Relaxed structures: Fm-3m LaTe(100) on Fm-3m SnTe(100)

1 cell of LaTe(100) on 1 of SnTe(100), with [01-1] along [011]; the film is strained by −2.0% and −2.0% in the plane and +0.7% along its normal. The learned potential PET-MAD placed the film on the substrate, for up to three pairs of terminations. DFT then relaxed up to 6 Å on each side of the interface, with the rest of the substrate held and the rest of the film rigid, and the same atoms of each slab alone.

The interface (4 La, 7 Sn and 11 Te atoms), relaxed in r2SCAN+rVV10:
22
Lattice="4.4811 0 0 0 4.4811 0 0 0 46.08" pbc="T T F"
Te 2.231 2.232 6.988
Sn 0 0.02 7.092
Sn 2.232 2.244 10.01
Te 4.465 4.472 10.075
Sn 0 0 13.309
Te 2.24 2.24 13.309
Te 0 0 16.478
Sn 2.24 2.24 16.478
Sn 0 0 19.646
Te 2.24 2.24 19.646
Sn 2.235 2.199 22.772
Te 4.477 4.446 22.913
Te 2.236 2.171 25.926
Sn 4.477 4.412 25.902
La 4.475 2.17 28.419
Te 2.234 4.41 29.242
Te 4.474 2.16 32.243
La 2.233 4.401 32.438
Te 2.233 4.4 35.551
La 4.473 2.159 35.739
La 2.236 4.403 38.646
Te 4.476 2.161 39.098

The strained slab of Fm-3m LaTe(100) alone (4 La and 4 Te atoms), relaxed in r2SCAN+rVV10:
8
Lattice="4.4811 0 0 0 4.4811 0 0 0 24" pbc="T T F"
Te 2.231 4.388 6.89
La 4.472 2.148 7.421
La 2.229 4.386 10.256
Te 4.47 2.146 10.525
Te 2.23 4.388 13.537
La 4.47 2.147 13.725
La 2.233 4.391 16.633
Te 4.473 2.149 17.085
